Relaxed structures: I41/amd HfSiO4(101) on F-43m ZnS(110)

2 cells of HfSiO4(101) on 3 of ZnS(110), with [010] along [1-1-2]; the film is strained by +5.0% and +0.3% in the plane and −2.1% along its normal. The learned potential PET-MAD placed the film on the substrate, for up to three pairs of terminations. DFT then relaxed up to 6 Å on each side of the interface, with the rest of the substrate held and the rest of the film rigid, and the same atoms of each slab alone.

The interface (20 Hf, 80 O, 30 S, 20 Si and 30 Zn atoms), relaxed in r2SCAN+rVV10:
180
Lattice="3.7975 5.3705 0 -7.595 5.3705 0 0 0 53.76" pbc="T T F"
S -3.799 4.121 7.22
S -0.002 4.121 7.22
S -3.799 9.491 7.22
Zn -1.902 3.067 7.786
Zn 1.896 3.067 7.786
Zn -1.902 8.438 7.786
Zn -3.796 5.366 9.161
Zn 0.002 5.366 9.161
Zn -3.796 10.737 9.161
S -1.898 1.343 9.262
S -5.695 6.714 9.262
S -1.898 6.714 9.262
S -3.796 4.047 11.119
S 0.001 4.047 11.119
S -3.796 9.418 11.119
Zn -1.898 2.696 11.168
Zn 1.9 2.696 11.168
Zn -1.898 8.066 11.168
Zn 0 0 13.039
S -1.899 1.343 13.039
Zn -3.798 5.37 13.039
Zn 0 5.37 13.039
S -5.696 6.713 13.039
S -1.899 6.713 13.039
Zn -1.899 2.685 14.938
Zn 1.899 2.685 14.938
S -3.797 4.028 14.938
S 0 4.028 14.938
Zn -1.899 8.056 14.938
S -3.798 9.398 14.938
Zn 0 0 16.837
S -1.899 1.343 16.837
Zn -3.798 5.37 16.837
Zn 0 5.37 16.837
S -5.696 6.713 16.837
S -1.899 6.713 16.837
Zn -1.899 2.685 18.735
Zn 1.899 2.685 18.735
S -3.797 4.028 18.735
S 0 4.028 18.735
Zn -1.899 8.056 18.735
S -3.798 9.398 18.735
Zn 3.746 5.348 20.628
S -5.731 6.646 20.568
S -1.873 6.669 20.564
S -1.885 1.389 20.662
Zn -3.793 5.36 20.664
Zn 0.048 5.354 20.69
Zn -1.83 8.117 22.352
S -3.882 9.193 22.414
Zn 1.76 2.543 22.481
Zn -1.831 2.794 22.529
S -3.778 4.057 22.611
S 0.082 4.123 22.707
S -1.896 6.621 24.078
Zn 3.592 5.161 24.184
S -5.868 6.471 24.248
S -1.727 1.514 24.425
Zn -3.888 5.328 24.64
Zn 0.204 5.577 24.679
O 3.256 4.987 26.269
Hf 0.214 1.633 26.423
O -2.818 5.082 26.37
O -4.201 2.977 26.496
Hf -1.856 7.01 26.51
O 1.437 3.187 26.555
O -0.168 5.651 26.712
O -5.705 5.824 26.879
Si -2.908 3.665 27.185
O -3.47 8.018 27.241
Si -4.77 9.083 27.174
O -1.508 2.748 27.257
Si -0.162 5.723 28.333
Si -5.879 5.799 28.449
O 0.319 1.337 28.518
O -1.527 6.653 28.534
O -3.067 3.839 28.815
O 2.695 3.888 28.804
O -0.207 4.313 29.141
O 1.152 6.316 29.094
O -5.929 4.334 29.172
O -4.582 6.367 29.262
Hf -1.243 2.501 29.459
Hf -3.131 7.872 29.515
Hf -4.142 4.565 30.511
Hf 1.555 4.566 30.492
O -0.841 0.737 30.84
O 0.609 2.7 30.831
O -2.731 6.101 30.849
O -1.311 8.073 30.838
O -2.301 3.253 31.102
O -4.194 8.633 31.105
Si 0.51 1.263 31.6
O -5.759 5.657 31.616
O -0.063 5.657 31.616
Si -1.389 6.633 31.6
Si -2.477 3.37 32.712
O -3.799 4.35 32.696
O 1.897 4.35 32.696
Si -4.375 8.74 32.712
O 0.327 1.391 33.203
O -1.571 6.761 33.203
O -2.553 1.932 33.49
O -1.168 3.923 33.517
O -4.452 7.302 33.49
O -3.067 9.293 33.517
Hf -5.388 5.428 33.787
Hf 0.308 5.428 33.787
Hf -0.736 2.144 34.843
Hf -2.635 7.515 34.843
O -4.951 3.646 35.111
O 0.745 3.646 35.111
O -3.572 5.643 35.145
O 2.124 5.643 35.145
O -6.452 6.176 35.429
O -0.756 6.176 35.429
O -2.322 3.227 35.935
Si -3.647 4.203 35.92
Si 2.049 4.203 35.92
O -4.221 8.597 35.935
O -0.362 1.919 37.016
Si -6.634 6.31 37.032
Si -0.938 6.31 37.032
O -2.26 7.29 37.016
O -3.83 4.33 37.523
O 1.866 4.33 37.523
O -6.711 4.871 37.81
O -1.014 4.871 37.81
O -5.326 6.862 37.837
O 0.37 6.862 37.837
Hf -1.951 2.998 38.107
Hf -3.849 8.368 38.107
Hf -4.894 5.084 39.163
Hf 0.803 5.084 39.163
O -1.513 1.215 39.431
O -3.412 6.586 39.431
O -0.135 3.212 39.465
O -2.034 8.582 39.465
O -3.015 3.745 39.749
O -4.913 9.116 39.749
Si -0.21 1.772 40.24
Si -2.109 7.142 40.24
O -6.479 6.166 40.255
O -0.783 6.166 40.255
O -4.519 4.859 41.336
O 1.177 4.859 41.336
Si -3.196 3.879 41.352
Si 2.5 3.879 41.352
O -0.392 1.9 41.843
O -2.291 7.27 41.843
O -3.274 2.436 42.103
O -1.854 4.417 42.107
O -5.173 7.807 42.103
O -3.753 9.787 42.107
Hf -6.154 5.967 42.458
Hf -0.457 5.967 42.458
Hf -1.43 2.631 43.469
Hf -3.329 8.001 43.469
O -5.758 4.205 43.776
O -0.061 4.205 43.776
O -4.363 6.194 43.785
O 1.333 6.194 43.785
O 0.361 1.361 44.17
O -1.538 6.731 44.17
O -3.075 3.796 44.384
O 2.621 3.796 44.384
Si -4.452 4.769 44.561
Si 1.244 4.769 44.561
Si 0.212 1.47 45.838
O -1.174 2.456 45.764
Si -1.687 6.841 45.838
O -3.072 7.826 45.764
O -4.492 4.793 46.143
O 1.204 4.793 46.143
Hf -2.828 3.62 46.373
Hf -4.727 8.991 46.373
O -0.03 0.038 46.544
O 1.484 2.174 46.541
O -1.929 5.408 46.544
O -0.415 7.545 46.541

The strained slab of I41/amd HfSiO4(101) alone (20 Hf, 80 O and 20 Si atoms), relaxed in r2SCAN+rVV10:
120
Lattice="3.7975 5.3705 0 -7.595 5.3705 0 0 0 33.6" pbc="T T F"
O -4.167 2.969 6.723
O 1.529 2.97 6.723
O -2.653 5.105 6.721
O 3.043 5.105 6.721
Hf 0.138 1.528 6.902
Hf -1.76 6.898 6.902
O -5.794 5.725 7.142
O -0.098 5.724 7.142
Si -2.9 3.676 7.44
Si -4.798 9.046 7.44
O -1.513 2.694 7.52
O -3.412 8.063 7.52
Si -5.835 5.75 8.725
Si -0.139 5.75 8.724
O 0.382 1.353 8.89
O -1.517 6.723 8.89
O -3.06 3.793 9.1
O 2.635 3.793 9.1
O -5.929 4.327 9.502
O -0.233 4.327 9.502
O -4.532 6.319 9.509
O 1.164 6.319 9.509
Hf -1.256 2.514 9.811
Hf -3.155 7.885 9.811
Hf -4.132 4.552 10.825
Hf 1.564 4.552 10.825
O -0.829 0.728 11.165
O 0.589 2.707 11.172
O -2.728 6.099 11.165
O -1.309 8.077 11.172
O -2.306 3.259 11.425
O -4.204 8.629 11.425
Si 0.512 1.263 11.926
O -5.757 5.657 11.941
O -0.061 5.657 11.941
Si -1.387 6.633 11.926
Si -2.475 3.37 13.038
O -3.797 4.35 13.022
O 1.899 4.35 13.022
Si -4.373 8.74 13.038
O 0.329 1.39 13.529
O -1.569 6.761 13.529
O -2.551 1.931 13.816
O -1.166 3.922 13.843
O -4.45 7.302 13.816
O -3.065 9.293 13.843
Hf -5.386 5.428 14.113
Hf 0.31 5.428 14.113
Hf -0.734 2.144 15.169
Hf -2.633 7.515 15.169
O -4.949 3.646 15.437
O 0.748 3.646 15.437
O -3.57 5.642 15.471
O 2.126 5.642 15.471
O -6.45 6.176 15.755
O -0.754 6.176 15.755
Si -3.645 4.202 16.246
Si 2.051 4.202 16.246
O -2.32 3.226 16.261
O -4.218 8.597 16.261
O -0.36 1.919 17.342
O -2.258 7.289 17.342
Si -6.632 6.309 17.358
Si -0.936 6.309 17.358
O -3.828 4.33 17.849
O 1.868 4.33 17.849
O -6.709 4.871 18.136
O -1.012 4.871 18.136
O -5.324 6.862 18.163
O 0.373 6.862 18.163
Hf -1.949 2.997 18.433
Hf -3.847 8.368 18.433
Hf -4.892 5.084 19.489
Hf 0.805 5.084 19.489
O -1.511 1.215 19.757
O -0.133 3.211 19.791
O -3.41 6.586 19.757
O -2.031 8.582 19.791
O -3.013 3.745 20.075
O -4.911 9.116 20.075
Si -0.208 1.772 20.566
O -6.477 6.166 20.581
O -0.781 6.166 20.581
Si -2.106 7.142 20.566
Si -3.194 3.878 21.677
Si 2.502 3.878 21.677
O -4.517 4.859 21.662
O 1.179 4.859 21.662
O -0.39 1.899 22.169
O -2.289 7.27 22.169
O -3.272 2.436 22.429
O -1.852 4.417 22.433
O -5.171 7.806 22.429
O -3.751 9.787 22.433
Hf -6.151 5.967 22.784
Hf -0.455 5.967 22.784
Hf -1.428 2.63 23.795
Hf -3.327 8.001 23.795
O -5.756 4.205 24.102
O -0.059 4.205 24.102
O -4.361 6.194 24.11
O 1.336 6.194 24.11
O 0.363 1.36 24.496
O -1.536 6.731 24.496
O -3.073 3.796 24.71
O 2.623 3.796 24.71
Si -4.45 4.769 24.887
Si 1.246 4.769 24.887
O -1.171 2.456 26.09
O -3.07 7.826 26.09
Si 0.214 1.47 26.164
Si -1.685 6.84 26.164
O -4.49 4.793 26.469
O 1.206 4.793 26.469
Hf -2.826 3.62 26.699
Hf -4.725 8.99 26.699
O -0.028 0.037 26.87
O 1.486 2.174 26.867
O -1.927 5.408 26.87
O -0.413 7.544 26.867
